Relaxed structures: Imma SiB3(100) on Fm-3m Xe(100)

1 cell of SiB3(100) on 4 of Xe(100), with [001] along [001]; the film is strained by −1.3% and −2.4% in the plane and +0.8% along its normal. The learned potential PET-MAD placed the film on the substrate, for up to three pairs of terminations. DFT then relaxed up to 6 Å on each side of the interface, with the rest of the substrate held and the rest of the film rigid, and the same atoms of each slab alone.

The interface (144 B, 48 Si and 24 Xe atoms), relaxed in r2SCAN+rVV10:
216
Lattice="4.3282 4.3282 0 -8.6563 8.6563 0 0 0 56" pbc="T T F"
Xe 2.141 2.17 6.716
Xe -2.187 6.498 6.716
Xe 2.141 6.498 6.716
Xe -2.187 10.826 6.716
Xe -0.011 4.323 9.874
Xe 4.317 4.323 9.874
Xe -4.339 8.651 9.874
Xe -0.011 8.651 9.874
Xe -2.164 2.164 12.994
Xe 2.164 2.164 12.994
Xe -6.492 6.492 12.994
Xe -2.164 6.492 12.994
Xe 0 0 16.054
Xe -4.328 4.328 16.054
Xe 0 4.328 16.054
Xe -4.328 8.656 16.054
Xe 2.148 6.474 19.085
Xe -6.542 10.739 19.111
Xe -2.208 10.802 19.085
Xe -2.166 6.456 19.177
Xe -0.039 4.288 21.986
Xe -4.354 8.607 21.987
Xe -0.25 8.394 22.313
Xe -4.629 12.665 22.346
Si -2.945 5.692 24.43
Si -7.322 9.971 24.411
B -1.854 2.47 25.007
B -6.166 6.783 25.007
B -0.709 3.582 25.118
B -5.054 7.928 25.119
B -0.259 1.983 25.477
B -2.298 4.077 25.478
B -4.56 6.34 25.478
B -6.653 8.379 25.477
B 2.646 5.704 26.332
B 1.383 7 26.334
B -1.637 10.02 26.334
B -2.933 11.284 26.333
B 0.356 3.348 26.424
Si 2.247 3.784 26.358
B -0.911 4.647 26.425
Si -0.517 6.561 26.372
B -3.99 7.726 26.425
Si -2.076 8.12 26.371
B -5.289 8.993 26.424
Si -4.853 10.884 26.358
B -0.325 1.989 27.328
B -2.307 3.992 27.328
B -4.645 6.329 27.329
B -6.647 8.313 27.328
B -2.004 2.326 27.821
B -6.312 6.633 27.822
B -0.641 3.643 27.859
B -4.994 7.995 27.86
Si -3.208 5.428 28.379
Si -8.097 9.195 28.376
Si -1.576 7.06 28.639
Si -5.405 11.888 28.637
B 0.181 4.465 29.136
B 1.503 5.835 29.121
B -4.174 8.819 29.137
B -2.801 10.138 29.121
B 1.843 4.172 29.683
B -0.157 6.131 29.682
B -2.504 8.48 29.681
B -4.469 10.478 29.684
Si 0.032 1.668 30.598
B 0.519 3.542 30.602
Si -2.671 4.303 30.604
B -0.756 4.762 30.601
B 2.441 5.54 30.602
Si -4.319 5.978 30.597
B 1.168 6.759 30.602
B -3.872 7.892 30.602
Si -6.98 8.648 30.603
B -5.109 9.159 30.602
B -1.864 9.8 30.602
B -3.098 11.063 30.603
B 1.835 4.181 31.526
B -0.151 6.121 31.528
B -2.509 8.486 31.526
B -4.463 10.472 31.531
B 0.181 4.46 32.072
B 1.504 5.843 32.072
B -4.175 8.82 32.072
B -2.794 10.136 32.072
Si -1.588 7.046 32.565
Si -5.382 11.919 32.563
Si -3.217 5.428 32.847
Si -8.084 9.209 32.848
B -2.012 2.328 33.343
B -0.63 3.645 33.341
B -6.311 6.622 33.341
B -4.987 8.007 33.34
B -0.344 1.992 33.888
B -2.299 3.981 33.883
B -4.657 6.341 33.887
B -6.643 8.287 33.883
B 0.3 3.307 34.811
Si 2.174 3.814 34.806
B -0.934 4.571 34.812
B 2.62 5.728 34.811
Si -0.488 6.484 34.812
B 1.383 6.995 34.811
B -4.051 7.705 34.811
Si -2.132 8.16 34.807
B -5.324 8.923 34.811
B -1.645 10.034 34.811
Si -4.835 10.795 34.813
B -2.92 11.254 34.81
B -0.345 1.994 35.735
B -2.299 3.979 35.74
B -4.658 6.345 35.735
B -6.643 8.285 35.737
B -2.011 2.328 36.281
B -0.63 3.644 36.281
B -6.311 6.624 36.281
B -4.988 8.007 36.281
Si -3.218 5.427 36.772
Si -8.081 9.21 36.774
Si -1.591 7.045 37.057
Si -5.381 11.92 37.056
B 0.182 4.458 37.55
B 1.505 5.842 37.549
B -2.794 10.137 37.55
B -4.176 8.82 37.552
B 1.836 4.178 38.096
B -0.151 6.122 38.092
B -2.508 8.484 38.096
B -4.463 10.473 38.092
Si 0.032 1.668 39.016
B 0.519 3.542 39.02
Si -2.671 4.303 39.022
B -0.756 4.762 39.019
B 2.441 5.54 39.02
Si -4.319 5.978 39.014
B 1.168 6.759 39.02
B -3.872 7.892 39.02
Si -6.98 8.648 39.02
B -5.109 9.159 39.02
B -1.864 9.8 39.02
B -3.098 11.063 39.021
B 1.835 4.181 39.944
B -0.151 6.121 39.946
B -2.509 8.486 39.944
B -4.463 10.472 39.949
B 0.181 4.46 40.49
B 1.504 5.843 40.49
B -4.175 8.82 40.49
B -2.794 10.136 40.49
Si -1.588 7.046 40.983
Si -5.382 11.919 40.981
Si -3.217 5.428 41.265
Si -8.084 9.209 41.266
B -2.012 2.328 41.761
B -0.63 3.645 41.759
B -6.311 6.622 41.759
B -4.987 8.007 41.758
B -0.344 1.992 42.305
B -2.299 3.981 42.301
B -4.657 6.341 42.305
B -6.643 8.287 42.301
B 0.3 3.307 43.229
Si 2.174 3.814 43.224
B -0.934 4.571 43.23
B 2.62 5.728 43.229
Si -0.488 6.484 43.229
B 1.383 6.995 43.229
B -4.051 7.705 43.228
Si -2.132 8.16 43.225
B -5.324 8.923 43.229
B -1.645 10.034 43.229
Si -4.835 10.795 43.231
B -2.92 11.254 43.227
B -0.349 1.993 44.142
B -2.294 3.981 44.144
B -4.655 6.345 44.142
B -6.644 8.285 44.142
B -2.018 2.329 44.697
B -0.625 3.643 44.696
B -6.308 6.62 44.697
B -4.992 8.009 44.696
Si -3.217 5.42 45.159
Si -8.08 9.212 45.158
Si -1.594 7.043 45.421
Si -5.376 11.918 45.421
B 0.203 4.446 45.977
B 1.481 5.852 45.975
B -4.189 8.838 45.977
B -2.782 10.117 45.975
B 1.864 4.185 46.498
B -0.18 6.115 46.498
B -2.521 8.458 46.499
B -4.452 10.5 46.496
Si 0.045 1.599 47.433
B 0.573 3.461 47.439
Si -2.687 4.369 47.44
B -0.767 4.702 47.421
B 2.452 5.596 47.419
Si -4.261 5.946 47.433
B 1.112 6.835 47.443
B -3.931 7.867 47.419
Si -7.036 8.678 47.432
B -5.173 9.208 47.442
B -1.799 9.748 47.442
B -3.039 11.088 47.419
B 1.945 4.181 48.332
B -0.257 6.114 48.335
B -2.518 8.379 48.333
B -4.452 10.579 48.333
B 0.327 4.542 48.722
B 1.363 5.753 48.723
B -4.087 8.959 48.721
B -2.879 9.999 48.723
Si -1.911 6.726 49.315
Si -5.062 12.228 49.324

The strained slab of Imma SiB3(100) alone (144 B and 48 Si atoms), relaxed in r2SCAN+rVV10:
192
Lattice="4.3282 4.3282 0 -8.6563 8.6563 0 0 0 38.4" pbc="T T F"
Si -2.96 5.676 6.689
Si -8.366 8.926 6.692
B -1.936 2.449 7.349
B -0.735 3.498 7.351
B -6.187 6.7 7.35
B -5.138 7.902 7.352
B -0.344 1.89 7.767
B -2.327 4.058 7.767
B -4.578 6.31 7.767
B -6.746 8.293 7.767
B 0.338 3.261 8.662
Si 2.217 3.76 8.656
B -0.902 4.585 8.667
B 2.56 5.69 8.667
Si -0.557 6.515 8.657
B 1.321 7.014 8.662
B -4.051 7.734 8.668
Si -2.121 8.079 8.656
B -5.375 8.974 8.662
B -1.622 9.957 8.662
Si -4.876 10.853 8.655
B -2.946 11.197 8.667
B -0.357 1.96 9.616
B -2.313 3.987 9.616
B -4.649 6.323 9.617
B -6.676 8.28 9.617
B -2.026 2.327 10.127
B -0.643 3.62 10.127
B -6.309 6.61 10.127
B -5.016 7.993 10.127
Si -3.21 5.425 10.668
Si -8.114 9.178 10.667
Si -1.587 7.049 10.926
Si -5.41 11.883 10.926
B 0.17 4.45 11.414
B 1.49 5.825 11.414
B -4.188 8.807 11.415
B -2.81 10.124 11.414
B 1.829 4.16 11.967
B -0.169 6.116 11.967
B -2.518 8.467 11.966
B -4.479 10.464 11.967
Si 0.02 1.654 12.883
B 0.507 3.529 12.888
Si -2.683 4.29 12.889
B -0.769 4.748 12.886
B 2.429 5.527 12.887
Si -4.331 5.965 12.882
B 1.155 6.746 12.887
B -3.885 7.879 12.887
Si -6.993 8.634 12.888
B -5.122 9.146 12.887
B -1.876 9.786 12.887
B -3.111 11.05 12.888
B 1.822 4.168 13.811
B -0.163 6.108 13.814
B -2.521 8.473 13.812
B -4.476 10.458 13.816
B 0.169 4.447 14.358
B 1.492 5.83 14.358
B -4.188 8.807 14.357
B -2.806 10.123 14.357
Si -1.601 7.033 14.85
Si -5.395 11.906 14.848
Si -3.229 5.415 15.133
Si -8.096 9.196 15.134
B -2.024 2.315 15.628
B -0.643 3.631 15.626
B -6.323 6.609 15.626
B -5 7.993 15.625
B -0.356 1.979 16.173
B -2.312 3.968 16.169
B -4.669 6.328 16.172
B -6.655 8.273 16.168
B 0.288 3.294 17.096
Si 2.161 3.801 17.091
B -0.947 4.557 17.097
B 2.608 5.715 17.096
Si -0.5 6.47 17.097
B 1.371 6.982 17.096
B -4.064 7.691 17.096
Si -2.144 8.147 17.092
B -5.337 8.91 17.096
B -1.657 10.021 17.096
Si -4.848 10.782 17.098
B -2.933 11.241 17.095
B -0.357 1.981 18.02
B -2.312 3.966 18.025
B -4.67 6.332 18.02
B -6.656 8.272 18.023
B -2.024 2.315 18.566
B -0.642 3.631 18.566
B -6.324 6.611 18.567
B -5.001 7.994 18.567
Si -3.231 5.414 19.057
Si -8.093 9.197 19.059
Si -1.604 7.032 19.343
Si -5.394 11.907 19.342
B 0.169 4.445 19.835
B 1.493 5.829 19.834
B -4.188 8.807 19.837
B -2.807 10.124 19.835
B 1.823 4.164 20.381
B -0.163 6.109 20.377
B -2.52 8.471 20.382
B -4.476 10.46 20.378
Si 0.02 1.654 21.301
B 0.507 3.529 21.305
Si -2.683 4.29 21.307
B -0.769 4.748 21.304
B 2.429 5.527 21.305
Si -4.331 5.965 21.3
B 1.155 6.746 21.305
B -3.885 7.879 21.305
Si -6.993 8.634 21.306
B -5.122 9.146 21.305
B -1.876 9.786 21.305
B -3.111 11.05 21.306
B 1.822 4.168 22.229
B -0.163 6.108 22.232
B -2.521 8.473 22.23
B -4.476 10.458 22.234
B 0.169 4.447 22.776
B 1.492 5.83 22.776
B -4.188 8.807 22.775
B -2.806 10.123 22.775
Si -1.601 7.033 23.268
Si -5.395 11.906 23.266
Si -3.229 5.415 23.551
Si -8.096 9.196 23.552
B -2.024 2.315 24.046
B -0.643 3.631 24.044
B -6.323 6.609 24.044
B -5 7.993 24.043
B -0.356 1.979 24.591
B -2.312 3.968 24.587
B -4.669 6.328 24.59
B -6.655 8.273 24.586
B 0.288 3.294 25.514
Si 2.161 3.801 25.509
B -0.947 4.557 25.515
B 2.608 5.715 25.514
Si -0.5 6.47 25.515
B 1.371 6.982 25.514
B -4.064 7.691 25.514
Si -2.144 8.147 25.51
B -5.337 8.91 25.514
B -1.657 10.021 25.514
Si -4.848 10.782 25.516
B -2.933 11.241 25.513
B -0.362 1.98 26.427
B -2.306 3.967 26.43
B -4.668 6.331 26.427
B -6.657 8.272 26.427
B -2.03 2.316 26.982
B -0.637 3.629 26.982
B -6.321 6.606 26.982
B -5.004 7.995 26.982
Si -3.229 5.407 27.445
Si -8.093 9.198 27.443
Si -1.607 7.029 27.707
Si -5.389 11.905 27.706
B 0.19 4.433 28.262
B 1.468 5.839 28.26
B -4.202 8.825 28.262
B -2.795 10.104 28.26
B 1.851 4.171 28.783
B -0.192 6.101 28.783
B -2.533 8.445 28.784
B -4.464 10.486 28.782
Si 0.033 1.585 29.718
B 0.561 3.448 29.725
Si -2.7 4.355 29.725
B -0.78 4.689 29.706
B 2.439 5.583 29.704
Si -4.274 5.933 29.718
B 1.099 6.822 29.729
B -3.943 7.854 29.705
Si -7.048 8.665 29.718
B -5.186 9.195 29.728
B -1.811 9.735 29.727
B -3.052 11.075 29.705
B 1.933 4.168 30.617
B -0.269 6.1 30.621
B -2.531 8.366 30.619
B -4.465 10.566 30.618
B 0.314 4.529 31.008
B 1.351 5.739 31.009
B -4.099 8.946 31.006
B -2.892 9.986 31.009
Si -1.924 6.713 31.6
Si -5.075 12.215 31.609

The interface (144 B, 48 Si and 24 Xe atoms), relaxed in r2SCAN+rVV10:
216
Lattice="4.3282 4.3282 0 -8.6563 8.6563 0 0 0 57.6" pbc="T T F"
Xe 2.141 2.17 6.943
Xe -2.187 6.498 6.943
Xe 2.141 6.498 6.943
Xe -2.187 10.826 6.943
Xe -0.011 4.323 10.101
Xe 4.317 4.323 10.101
Xe -4.339 8.651 10.101
Xe -0.011 8.651 10.101
Xe -2.164 2.164 13.221
Xe 2.164 2.164 13.221
Xe -6.492 6.492 13.221
Xe -2.164 6.492 13.221
Xe 0 0 16.281
Xe -4.328 4.328 16.281
Xe 0 4.328 16.281
Xe -4.328 8.656 16.281
Xe -2.112 2.177 19.485
Xe 2.151 2.168 19.459
Xe -6.472 6.536 19.478
Xe -2.144 6.519 19.46
Xe -4.272 4.407 22.424
Xe 0.037 0.117 22.654
Xe 0.214 4.189 22.789
Xe -4.441 8.811 22.798
Si -2.169 6.508 25.073
Si -0.579 8.103 25.624
B -1.613 2.611 26.008
B 1.626 5.788 26.048
B -6.072 7.07 26.006
B -2.896 10.309 26.046
B 1.105 7.397 26.399
B -1.287 9.788 26.397
B 3.117 5.474 26.556
B -3.209 11.799 26.557
Si -1.385 5.615 27.097
Si -3.07 7.301 27.083
B -1.86 3.753 27.302
B 0.513 6.002 27.346
B -4.93 6.822 27.3
B -2.681 9.196 27.344
B -0.556 2.51 27.357
Si 1.341 2.898 27.372
B 1.82 4.757 27.402
B -6.173 8.127 27.356
Si -5.785 10.024 27.372
B -3.926 10.502 27.402
B 1.132 7.421 28.24
B -1.262 9.814 28.238
B 3.147 5.455 28.338
B -3.226 11.829 28.338
B -1.557 2.821 28.802
B 1.472 5.779 28.82
B -5.86 7.125 28.801
B -2.903 10.153 28.819
Si -0.356 8.326 29.247
Si 0.254 0.279 29.405
Si -1.989 6.692 29.494
Si 1.878 1.902 29.626
B -0.736 3.65 30.083
B 0.636 4.964 30.091
B -5.032 7.947 30.082
B -3.715 9.316 30.09
B 0.933 3.309 30.645
B -1.04 5.315 30.616
B -3.365 7.645 30.615
B -5.373 9.612 30.646
B -0.435 2.718 31.557
B -1.672 3.985 31.557
B 1.573 4.625 31.557
Si 3.447 5.132 31.552
B 0.339 5.888 31.558
B -4.7 7.024 31.557
Si 0.785 7.801 31.558
B -5.975 8.243 31.556
B -2.778 9.022 31.557
Si -0.858 9.478 31.553
B -4.051 10.241 31.557
Si -3.562 12.113 31.559
B 0.929 3.312 32.481
B -1.026 5.297 32.486
B -3.384 7.663 32.481
B -5.37 9.603 32.483
B -0.738 3.646 33.027
B 0.644 4.962 33.027
B -5.038 7.942 33.027
B -3.715 9.325 33.027
Si 1.849 1.871 33.52
Si -1.945 6.745 33.518
Si 0.221 0.254 33.802
Si -0.318 8.363 33.803
B -1.55 2.832 34.295
B 1.455 5.776 34.296
B -5.849 7.127 34.296
B -2.903 10.138 34.298
B 3.109 5.495 34.842
B 1.123 7.44 34.838
B -1.234 9.802 34.843
B -3.19 11.791 34.838
B -0.614 2.53 35.766
Si 1.306 2.986 35.762
B -1.887 3.749 35.766
B 1.793 4.86 35.766
Si -1.398 5.621 35.768
B 0.517 6.079 35.765
B -4.919 6.789 35.766
Si -3.045 7.296 35.761
B -6.153 8.052 35.767
B -2.599 9.21 35.766
Si -5.707 9.965 35.767
B -3.836 10.477 35.766
B 3.108 5.499 36.69
B 1.122 7.439 36.692
B -1.235 9.804 36.69
B -3.19 11.789 36.695
B -1.551 2.833 37.236
B 1.454 5.778 37.236
B -5.849 7.126 37.236
B -2.902 10.138 37.236
Si 0.219 0.253 37.727
Si -0.315 8.364 37.729
Si 1.846 1.871 38.012
Si -1.944 6.746 38.011
B -0.738 3.646 38.507
B 0.643 4.962 38.505
B -5.037 7.94 38.505
B -3.714 9.324 38.504
B -1.026 5.299 39.047
B -5.37 9.604 39.047
B 0.93 3.31 39.051
B -3.383 7.659 39.051
B -0.435 2.718 39.975
B -1.672 3.985 39.975
B 1.573 4.625 39.975
Si 3.447 5.132 39.969
B 0.339 5.888 39.976
B -4.7 7.024 39.975
Si 0.785 7.801 39.976
B -5.975 8.243 39.974
B -2.778 9.022 39.975
Si -0.858 9.478 39.971
B -4.051 10.241 39.975
Si -3.562 12.113 39.977
B 0.929 3.312 40.899
B -1.026 5.297 40.904
B -3.384 7.663 40.899
B -5.37 9.603 40.901
B -0.738 3.646 41.445
B 0.644 4.962 41.445
B -5.038 7.942 41.445
B -3.715 9.325 41.445
Si 1.849 1.871 41.938
Si -1.945 6.745 41.936
Si 0.221 0.254 42.22
Si -0.318 8.363 42.221
B -1.55 2.832 42.713
B 1.455 5.776 42.714
B -5.849 7.127 42.714
B -2.903 10.138 42.716
B 3.109 5.495 43.26
B 1.123 7.44 43.256
B -1.234 9.802 43.26
B -3.19 11.791 43.256
B -0.614 2.53 44.184
Si 1.306 2.986 44.18
B -1.887 3.749 44.184
B 1.793 4.86 44.184
Si -1.398 5.621 44.186
B 0.517 6.079 44.183
B -4.919 6.789 44.184
Si -3.045 7.296 44.178
B -6.153 8.052 44.185
B -2.599 9.21 44.184
Si -5.707 9.965 44.184
B -3.836 10.477 44.184
B 3.121 5.487 45.114
B 1.123 7.44 45.083
B -1.239 9.806 45.083
B -3.195 11.801 45.119
B -1.549 2.826 45.643
B -5.851 7.129 45.645
B 1.461 5.778 45.654
B -2.903 10.142 45.655
Si -0.293 8.387 46.082
Si 0.21 0.236 46.227
Si -1.923 6.761 46.303
Si 1.849 1.874 46.474
B -0.751 3.668 46.903
B 0.63 4.975 46.929
B -5.01 7.929 46.906
B -3.704 9.309 46.931
B -1.063 5.341 47.379
B -3.337 7.615 47.389
B 0.895 3.326 47.515
B -5.354 9.577 47.515
B -1.784 4.039 48.3
B -4.64 6.895 48.304
Si 0.704 7.858 48.333
Si -0.819 9.382 48.332
B -0.541 2.736 48.384
B 1.525 4.675 48.449
B 0.277 5.98 48.356
B -5.942 8.14 48.386
B -2.7 8.957 48.358
B -4.004 10.205 48.453
Si 3.413 5.149 48.59
Si -3.524 12.085 48.617
B -1.186 5.444 49.158
B -3.235 7.493 49.165
B 0.838 3.323 49.365
B -5.357 9.517 49.369
B -0.786 3.869 49.642
B -4.81 7.893 49.646
B 0.366 4.962 49.699
B -3.718 9.044 49.698
Si 1.596 1.622 50.133
Si 0.01 0.044 50.643

The strained slab of Imma SiB3(100) alone (144 B and 48 Si atoms), relaxed in r2SCAN+rVV10:
192
Lattice="4.3282 4.3282 0 -8.6563 8.6563 0 0 0 40.32" pbc="T T F"
Si -2.172 6.514 7.325
Si -0.579 8.099 7.923
B -1.613 2.612 8.298
B 1.625 5.787 8.34
B -6.064 7.063 8.299
B -2.89 10.302 8.341
B 1.105 7.395 8.693
B -1.281 9.781 8.696
B -3.199 11.791 8.85
B 3.114 5.478 8.851
Si -1.376 5.612 9.349
Si -3.062 7.297 9.37
B -0.553 2.51 9.646
B -1.859 3.752 9.589
B 0.515 6.002 9.637
B -4.925 6.819 9.591
B -6.168 8.126 9.646
B -2.676 9.193 9.639
Si 1.345 2.896 9.666
B 1.821 4.755 9.694
Si -5.782 10.024 9.665
B -3.923 10.5 9.693
B 1.134 7.421 10.531
B -1.258 9.814 10.534
B 3.149 5.455 10.63
B -3.223 11.828 10.629
B -1.555 2.823 11.09
B 1.472 5.78 11.11
B -5.856 7.125 11.091
B -2.9 10.152 11.11
Si -0.351 8.328 11.54
Si 0.257 0.279 11.696
Si -1.986 6.696 11.788
Si 1.879 1.903 11.917
B -0.735 3.65 12.373
B 0.637 4.964 12.381
B -5.031 7.948 12.372
B -3.715 9.317 12.381
B 0.933 3.309 12.935
B -1.039 5.314 12.904
B -3.365 7.645 12.905
B -5.372 9.612 12.937
B -0.434 2.718 13.847
B -1.671 3.985 13.847
B 1.574 4.625 13.846
Si 3.447 5.132 13.841
B 0.339 5.888 13.847
B -4.699 7.024 13.847
Si 0.786 7.802 13.847
B -5.975 8.244 13.845
B -2.777 9.022 13.846
Si -0.858 9.478 13.843
B -4.051 10.241 13.846
Si -3.562 12.113 13.848
B 0.929 3.312 14.771
B -1.026 5.297 14.776
B -3.384 7.663 14.77
B -5.37 9.603 14.773
B -0.738 3.646 15.316
B 0.644 4.962 15.317
B -5.038 7.942 15.317
B -3.714 9.325 15.317
Si 1.849 1.872 15.809
Si -1.945 6.745 15.807
Si 0.221 0.254 16.092
Si -0.318 8.363 16.093
B -1.55 2.832 16.585
B 1.455 5.776 16.585
B -5.849 7.127 16.586
B -2.902 10.138 16.587
B 3.109 5.495 17.131
B 1.123 7.44 17.127
B -1.234 9.802 17.132
B -3.189 11.791 17.128
B -0.613 2.53 18.055
Si 1.306 2.986 18.052
B -1.886 3.749 18.055
B 1.793 4.86 18.056
Si -1.397 5.621 18.057
B 0.518 6.08 18.054
B -4.918 6.789 18.055
Si -3.045 7.296 18.05
B -6.153 8.053 18.056
B -2.599 9.21 18.056
Si -5.707 9.966 18.056
B -3.836 10.477 18.056
B 3.108 5.499 18.979
B 1.123 7.439 18.982
B -1.235 9.804 18.98
B -3.19 11.789 18.985
B -1.55 2.833 19.526
B 1.455 5.778 19.526
B -5.848 7.126 19.526
B -2.902 10.138 19.525
Si 0.219 0.253 20.016
Si -0.315 8.364 20.018
Si 1.846 1.871 20.302
Si -1.943 6.746 20.301
B -0.738 3.646 20.796
B 0.643 4.963 20.794
B -5.037 7.94 20.794
B -3.714 9.324 20.794
B 0.93 3.31 21.341
B -1.025 5.299 21.337
B -3.383 7.659 21.34
B -5.369 9.604 21.336
B -0.434 2.718 22.265
B -1.671 3.985 22.264
B 1.574 4.625 22.264
Si 3.447 5.132 22.259
B 0.339 5.888 22.265
B -4.699 7.024 22.265
Si 0.786 7.802 22.265
B -5.975 8.244 22.263
B -2.777 9.022 22.264
Si -0.858 9.478 22.261
B -4.051 10.241 22.264
Si -3.562 12.113 22.266
B 0.929 3.312 23.189
B -1.026 5.297 23.194
B -3.384 7.663 23.188
B -5.37 9.603 23.191
B -0.738 3.646 23.734
B 0.644 4.962 23.735
B -5.038 7.942 23.735
B -3.714 9.325 23.735
Si 1.849 1.872 24.227
Si -1.945 6.745 24.225
Si 0.221 0.254 24.51
Si -0.318 8.363 24.511
B -1.55 2.832 25.003
B 1.455 5.776 25.003
B -5.849 7.127 25.003
B -2.902 10.138 25.005
B 3.109 5.495 25.549
B 1.123 7.44 25.545
B -3.189 11.791 25.546
B -1.234 9.802 25.55
B -0.613 2.53 26.473
Si 1.306 2.986 26.47
B -1.886 3.749 26.473
B 1.793 4.86 26.474
Si -1.397 5.621 26.475
B 0.518 6.08 26.472
B -4.918 6.789 26.473
Si -3.045 7.296 26.468
B -6.153 8.053 26.474
B -2.599 9.21 26.474
Si -5.707 9.966 26.474
B -3.836 10.477 26.474
B 3.122 5.487 27.404
B 1.124 7.44 27.372
B -1.239 9.806 27.373
B -3.195 11.802 27.408
B -1.549 2.827 27.933
B 1.462 5.778 27.944
B -5.851 7.13 27.934
B -2.903 10.143 27.944
Si -0.292 8.387 28.371
Si 0.211 0.237 28.517
Si -1.923 6.761 28.592
Si 1.849 1.874 28.763
B -0.751 3.668 29.192
B 0.63 4.975 29.218
B -5.01 7.929 29.195
B -3.704 9.309 29.22
B -1.063 5.341 29.669
B -3.336 7.616 29.678
B 0.895 3.327 29.804
B -5.354 9.577 29.805
B -1.784 4.039 30.589
B 0.277 5.98 30.645
B -4.64 6.895 30.593
Si 0.704 7.858 30.622
B -2.699 8.957 30.648
Si -0.819 9.382 30.622
B -0.541 2.736 30.673
B 1.525 4.676 30.739
B -5.942 8.14 30.675
B -4.004 10.205 30.742
Si 3.413 5.149 30.88
Si -3.524 12.085 30.907
B -1.186 5.444 31.448
B -3.235 7.493 31.455
B 0.838 3.323 31.655
B -5.357 9.517 31.659
B -0.786 3.87 31.931
B -4.809 7.893 31.936
B 0.366 4.962 31.989
B -3.718 9.044 31.988
Si 1.596 1.622 32.422
Si 0.01 0.044 32.932
